Relaxed structures from a DFT study of a regular O atom near the interface of amorphous SiO2 on amorphous InGaZnO4 (model 2)

They can include metastable forms and reference structures, such as a clean host or a free molecule. Learned potentials proposed many of the starting structures, and made any amorphous part.

A reaction's end (Ga20HIn20O150Si35Zn20, charge +1), relaxed in HSE06:
246
Lattice="11 0 0 0 11 0 0 0 26.7144" pbc="T T T"
O 6.856 1.352 0.127
O 3.549 9.099 0.136
In 10.974 9.071 0.09
Zn 8.914 1.106 0.176
Zn 10.67 3.39 0.502
O 7.135 3.849 0.521
O 6.737 6.808 0.72
Zn 5.778 10.993 0.836
O 6.794 9.383 0.898
O 9.704 10.573 0.993
Ga 2.518 10.572 1.127
Zn 2.704 7.603 1.232
O 9.766 7.944 1.426
O 9.384 2.394 1.675
Zn 2.204 2.651 1.712
O 4.006 6.291 1.731
O 4.206 0.053 1.819
H 9.845 4.94 1.933
O 1.483 9.202 1.852
O 0.763 4.099 1.991
O 8.961 5.338 1.976
O 1.591 0.903 2.15
In 8.452 9.31 2.305
Zn 10.501 0.805 2.434
In 7.811 3.365 2.61
In 5.772 6.692 2.604
Zn 10.797 6.958 2.568
O 3.361 3.369 3.015
O 1.607 6.904 3.006
In 2.928 5.336 3.274
O 6.53 2.022 3.455
O 7.507 7.627 3.466
Ga 4.599 10.321 3.489
O 6.769 5.07 3.629
O 8.917 10.886 3.558
Ga 1.747 8.678 3.688
O 3.614 8.8 3.767
O 6.392 10.195 3.782
In 0.139 3.66 3.914
Ga 8.49 5.96 3.892
Zn 4.719 2.436 4.023
O 0.132 1.678 4.221
Zn 1.907 0.88 4.29
O 9.148 4.083 4.315
O 4.492 6.312 4.439
O 10.1 6.683 4.41
O 3.868 0.646 4.54
Ga 7.336 0.699 4.502
O 0.96 10.057 4.648
O 1.551 4.723 5.123
Zn 6.918 8.694 5.147
Zn 10.082 0.121 5.164
Ga 5.748 5.16 5.349
Ga 3.758 7.753 5.509
O 4.534 3.716 5.563
O 1.828 7.823 5.579
O 8.646 1.397 5.672
O 5.081 9.026 6.021
O 6.676 6.734 6.118
O 8.372 9.58 6.09
O 2.307 1.881 6.237
Ga 2.767 3.675 6.173
In 0.273 6.387 6.178
O 6.215 0.958 6.266
In 9.05 3.289 6.422
O 7.051 4.226 6.402
In 4.363 0.057 6.546
Ga 1.118 9.529 6.495
O 0.005 0.011 6.931
O 9.549 5.344 7.004
O 4.003 6.682 7.049
Zn 7.925 0.419 7.328
Zn 6.212 2.689 7.313
Ga 7.761 5.808 7.319
O 2.727 9.914 7.283
Ga 0.886 1.535 7.414
O 10.891 3.074 7.429
O 10.896 8.347 7.446
Zn 5.602 7.737 7.531
Ga 9.069 8.851 7.592
O 2.81 4.153 7.93
O 8.078 2.305 8.151
O 1.069 6.112 8.207
O 8.231 7.401 8.335
Ga 2.982 6.002 8.394
O 4.439 0.64 8.599
Zn 0.121 4.473 8.776
O 8.39 10.128 8.789
Zn 3.353 2.527 8.885
O 5.417 3.089 9.015
O 1.671 1.478 9.075
O 7.202 5.268 9.053
O 5.438 8.758 9.072
In 3.568 9.726 9.194
Ga 0.666 7.843 9.252
O 2.578 7.758 9.545
Ga 8.622 2.714 9.84
O 4.192 5.789 9.819
Ga 8.714 6.196 9.823
Ga 5.671 4.675 9.921
O 0.503 9.595 10.044
Zn 9.82 10.577 10.06
O 9.976 1.515 10.175
O 9.498 4.405 10.152
O 10.313 7.107 10.235
In 7.022 8.969 10.339
In 5.298 1.376 10.431
Ga 0.708 1.977 10.53
O 1.041 3.813 10.809
O 3.704 2.65 10.857
O 7.368 2.161 11.112
O 3.477 10.573 11.069
Ga 3.704 7.082 11.156
O 7.865 7.136 11.179
O 6.09 10.657 11.296
O 8.706 9.74 11.538
Ga 2.735 3.91 11.668
O 5.943 4.757 11.742
In 1.563 10.107 11.751
Zn 10.565 4.66 11.938
O 5.297 7.881 11.886
O 0.93 1.103 12.11
O 2.998 5.672 12.239
In 9.642 7.949 12.26
O 2.696 8.256 12.278
In 7.601 0.4 12.464
Zn 6.924 3.396 12.688
O 10.771 6.31 12.824
In 6.681 6.422 12.781
In 4.369 9.64 12.767
Zn 1.453 7.044 13.184
O 0.297 9.059 13.289
O 2.566 3.426 13.431
O 6.175 1.837 13.487
O 10.336 3.449 13.611
O 8.08 4.722 13.564
O 8.154 7.571 13.831
O 2.432 10.471 13.798
O 8.959 0.66 13.871
In 0.948 2.099 13.902
O 5.593 10.478 14.161
In 3.452 5.07 14.273
O 5.265 6.209 14.405
Si 1.127 9.842 14.481
Si 9.174 4.071 14.593
Si 5.604 0.983 14.751
O 0.159 0.053 14.996
O 2.164 6.496 15.069
O 4.155 1.529 15.232
Si 9.521 10.935 15.162
O 8.321 2.98 15.434
Si 8.155 8.075 15.367
O 9.002 9.435 15.363
O 4.016 8.224 15.607
O 1.642 2.445 15.736
Si 5.289 7.226 15.702
O 1.425 8.897 15.745
O 9.858 4.979 15.768
O 6.585 8.145 15.784
O 6.595 1.117 16.033
Si 2.514 7.756 16.044
Si 3.164 2.397 16.144
O 3.864 3.974 16.148
O 9.177 0.733 16.51
Si 7.982 1.811 16.488
O 8.805 7.167 16.509
O 5.085 6.21 16.943
Si 9.386 5.793 17.092
Si 4.649 4.732 17.412
O 2.536 7.496 17.619
O 3.174 1.936 17.677
O 5.92 3.872 17.808
O 8.256 5.003 17.933
O 7.951 2.366 17.997
O 10.542 6.167 18.156
O 0.753 0.774 18.416
Si 7.382 3.777 18.498
O 3.64 4.819 18.639
Si 2.027 1.755 18.794
Si 2.564 7.909 19.18
O 1.407 3.17 19.264
O 9.865 9.772 19.258
O 2.975 9.446 19.429
Si 10.856 0.044 19.563
Si 10.848 6.542 19.707
O 1.122 7.522 19.765
O 2.894 1.059 19.976
O 3.638 7.04 19.994
O 7.301 3.774 20.101
Si 3.787 5.452 20.129
O 9.924 1.125 20.353
O 9.691 7.424 20.437
O 0.123 5.141 20.492
Si 2.553 10.579 20.515
Si 1.259 3.991 20.647
Si 9.294 8.986 20.6
O 0.957 10.496 20.629
O 5.247 5.244 20.704
O 2.65 4.743 21.017
O 7.705 9.046 20.967
Si 6.478 4.439 21.32
Si 9.401 0.582 21.793
O 0.988 2.882 21.79
O 9.82 9.971 21.838
O 7.784 0.528 21.927
O 3.19 10.412 21.962
O 7.41 5.495 22.074
Si 7.257 10.001 22.227
O 5.856 3.305 22.281
O 5.667 9.889 22.31
O 10.043 1.518 22.937
Si 4.399 10.602 22.987
Si 0.459 2.271 23.171
O 4.803 1.126 23.307
O 8.846 7.378 23.344
O 9.602 4.962 23.364
Si 8.25 5.867 23.387
Si 5.243 2.639 23.59
O 7.833 9.682 23.723
O 1.381 1.218 24.013
O 3.892 3.367 24.176
O 0.461 3.484 24.231
O 0.876 6.025 24.337
Si 8.872 8.621 24.378
O 3.945 9.918 24.371
Si 10.737 4.886 24.48
O 7.412 5.579 24.71
O 6.373 2.765 24.758
O 3.174 7.374 24.814
O 10.282 9.153 24.877
Si 2.018 6.403 25.418
Si 4.003 8.661 25.368
O 5.571 8.256 25.474
Si 1.168 1.252 25.628
Si 3.39 3.53 25.697
O 8.167 8.059 25.77
O 2.726 4.984 25.921
O 10.112 4.858 26.007
O 10.716 1.763 26.121
O 2.276 2.403 26.245
O 1.521 10.815 26.271
Si 6.249 2.808 26.367
Si 6.753 8.16 26.534
In 8.193 5.57 26.569
O 1.301 7.187 26.633
O 4.661 3.131 26.666

A reaction's end (Ga20HIn20O150Si35Zn20, charge +1), relaxed in HSE06:
246
Lattice="11 0 0 0 11 0 0 0 26.7144" pbc="T T T"
O 6.826 1.358 0.107
O 1.247 6.925 0.053
O 3.541 9.095 0.137
Zn 8.844 1.194 0.181
In 10.86 9.153 0.292
Zn 10.575 3.382 0.533
O 7.143 3.857 0.527
O 6.691 6.823 0.721
Zn 5.679 0.048 0.798
O 6.696 9.436 0.811
O 9.57 10.64 1.004
Ga 2.481 10.562 1.104
Zn 2.746 7.633 1.255
Zn 0.224 6.004 1.52
O 9.345 2.439 1.717
Zn 2.297 2.615 1.657
O 3.977 6.285 1.735
O 4.138 0.062 1.813
O 9.181 5.468 1.848
O 1.441 9.16 1.772
O 0.842 4.085 1.889
O 9.791 8.129 1.923
O 1.528 0.905 2.09
In 8.219 9.586 2.327
Zn 10.425 0.886 2.492
In 5.777 6.647 2.597
In 7.899 3.594 2.692
O 1.418 6.76 2.917
O 3.29 3.377 3.062
Ga 9.072 6.885 3.096
In 2.96 5.388 3.345
O 7.442 7.802 3.363
O 6.588 2.15 3.462
O 6.63 5.019 3.527
Ga 4.548 10.28 3.496
O 8.88 0.061 3.577
Ga 1.527 8.519 3.617
O 3.451 8.802 3.694
O 6.376 10.296 3.684
In 0.348 3.623 3.876
Zn 4.756 2.497 3.976
Zn 1.889 0.733 4.143
O 0.21 1.666 4.261
O 9.372 3.991 4.418
O 4.501 6.373 4.446
O 3.821 0.668 4.47
Ga 7.298 0.819 4.527
H 9.441 5.011 4.566
O 9.915 6.417 4.616
O 0.849 9.984 4.568
O 1.636 4.708 5.148
Zn 6.906 8.701 5.147
Zn 10.029 0.088 5.208
Ga 5.861 5.181 5.256
O 1.754 7.784 5.5
Ga 3.711 7.823 5.46
O 4.616 3.748 5.57
O 8.639 1.395 5.751
O 5.054 9.107 5.89
O 8.421 9.561 6.011
O 6.639 6.764 6.138
O 6.175 1.009 6.241
Ga 2.865 3.687 6.211
In 0.248 6.385 6.228
O 7.152 4.249 6.339
O 2.5 1.869 6.402
Ga 1.107 9.508 6.437
In 4.26 0.197 6.519
In 9.118 3.25 6.527
O 0.067 0.021 6.899
O 3.908 6.828 7.043
O 9.601 5.289 7.186
O 2.727 9.887 7.219
Zn 6.198 2.787 7.258
Ga 7.791 5.832 7.275
Zn 7.852 0.465 7.367
Ga 0.97 1.508 7.44
O 10.894 8.361 7.437
O 10.979 3.046 7.459
Zn 5.564 7.78 7.471
Ga 9.061 8.872 7.559
O 2.864 4.211 7.948
O 8.045 2.333 8.191
O 1.074 6.135 8.228
O 8.251 7.417 8.306
Ga 2.983 6.056 8.397
O 4.437 0.645 8.594
O 8.374 10.152 8.745
Zn 0.069 4.51 8.768
Zn 3.34 2.556 8.894
O 5.412 3.118 8.985
O 7.199 5.288 9.016
O 5.445 8.793 9.019
O 1.694 1.445 9.127
In 3.567 9.739 9.156
Ga 0.652 7.861 9.254
O 2.564 7.796 9.565
O 4.219 5.851 9.802
Ga 8.706 6.202 9.794
Ga 8.607 2.73 9.875
Ga 5.674 4.705 9.896
Zn 9.783 10.589 10.049
O 0.459 9.599 10.055
O 9.96 1.523 10.178
O 9.478 4.411 10.186
O 10.309 7.099 10.232
In 6.979 8.96 10.346
In 5.314 1.4 10.396
Ga 0.691 1.983 10.54
O 1.036 3.812 10.827
O 3.732 2.678 10.857
O 3.459 10.562 11.047
O 7.349 2.162 11.127
Ga 3.703 7.103 11.158
O 7.861 7.138 11.161
O 6.067 10.673 11.289
O 8.673 9.742 11.521
Ga 2.731 3.91 11.67
O 5.954 4.772 11.721
In 1.555 10.113 11.736
Zn 10.559 4.673 11.942
O 5.309 7.91 11.865
O 0.917 1.106 12.118
O 3.007 5.675 12.229
In 9.64 7.957 12.234
O 2.705 8.261 12.299
In 7.575 0.394 12.476
Zn 6.909 3.409 12.689
O 10.767 6.323 12.829
In 6.685 6.431 12.767
In 4.364 9.669 12.751
Zn 1.45 7.052 13.182
O 0.295 9.071 13.28
O 2.57 3.429 13.436
O 6.179 1.854 13.507
O 10.33 3.452 13.614
O 8.071 4.728 13.575
O 8.157 7.581 13.819
O 2.432 10.486 13.791
O 8.951 0.656 13.868
In 0.944 2.105 13.901
O 5.607 10.488 14.15
In 3.458 5.077 14.263
O 5.268 6.218 14.393
Si 1.129 9.851 14.471
Si 9.168 4.072 14.596
Si 5.608 0.988 14.758
O 0.158 0.056 14.996
O 2.171 6.497 15.066
O 4.151 1.518 15.23
Si 9.521 10.938 15.159
O 8.316 2.982 15.44
Si 8.165 8.075 15.359
O 9.004 9.438 15.365
O 4.027 8.225 15.616
O 1.641 2.447 15.738
Si 5.297 7.224 15.697
O 1.435 8.902 15.733
O 9.862 4.972 15.774
O 6.597 8.136 15.787
O 6.591 1.118 16.049
Si 2.52 7.759 16.037
Si 3.164 2.395 16.136
O 3.872 3.968 16.144
O 9.177 0.735 16.509
Si 7.982 1.812 16.493
O 8.828 7.172 16.499
O 5.095 6.2 16.935
Si 9.389 5.794 17.089
Si 4.654 4.725 17.407
O 2.535 7.49 17.612
O 3.179 1.924 17.667
O 5.918 3.866 17.828
O 8.245 5.016 17.923
O 7.959 2.373 18.003
O 10.538 6.156 18.169
O 0.768 0.746 18.432
Si 7.389 3.784 18.501
O 3.643 4.817 18.636
Si 2.041 1.738 18.787
Si 2.572 7.895 19.173
O 1.418 3.151 19.258
O 9.902 9.735 19.298
O 2.978 9.434 19.419
Si 10.881 0.02 19.59
Si 10.863 6.519 19.716
O 1.136 7.5 19.769
O 2.922 1.052 19.966
O 3.649 7.031 19.991
O 7.33 3.797 20.108
Si 3.797 5.442 20.126
O 9.927 1.093 20.365
O 0.138 5.115 20.497
O 9.721 7.392 20.48
Si 2.588 10.572 20.508
Si 1.277 3.968 20.642
Si 9.333 8.954 20.642
O 5.252 5.232 20.713
O 0.993 10.502 20.663
O 2.663 4.725 21.016
O 7.749 8.996 21.035
Si 6.488 4.434 21.328
Si 9.412 0.559 21.81
O 1.009 2.851 21.782
O 9.859 9.955 21.872
O 3.278 10.403 21.931
O 7.799 0.481 21.97
O 7.39 5.493 22.121
O 5.874 3.272 22.266
Si 7.312 9.947 22.3
O 5.727 9.794 22.419
O 10.041 1.52 22.939
Si 4.445 10.559 23.004
Si 0.468 2.251 23.161
O 4.893 1.07 23.336
O 9.59 4.908 23.369
Si 8.254 5.839 23.426
O 8.891 7.338 23.418
Si 5.282 2.604 23.584
O 7.932 9.661 23.792
O 1.36 1.185 24.016
O 3.898 3.289 24.148
O 0.489 3.467 24.218
O 0.87 6.009 24.333
O 3.901 9.888 24.365
Si 10.741 4.855 24.467
Si 8.921 8.566 24.468
O 6.389 2.8 24.76
O 7.432 5.568 24.759
O 3.083 7.367 24.901
O 10.337 9.022 25.038
Si 1.993 6.31 25.448
O 5.54 8.203 25.431
Si 3.976 8.641 25.37
Si 1.126 1.229 25.628
Si 3.395 3.457 25.665
O 8.169 8.04 25.848
O 2.736 4.908 25.88
O 10.155 4.864 26.004
O 10.681 1.767 26.12
O 2.285 2.342 26.231
O 1.457 10.791 26.271
Si 6.255 2.831 26.372
Si 6.703 8.157 26.523
In 8.198 5.565 26.626
O 4.655 3.104 26.66
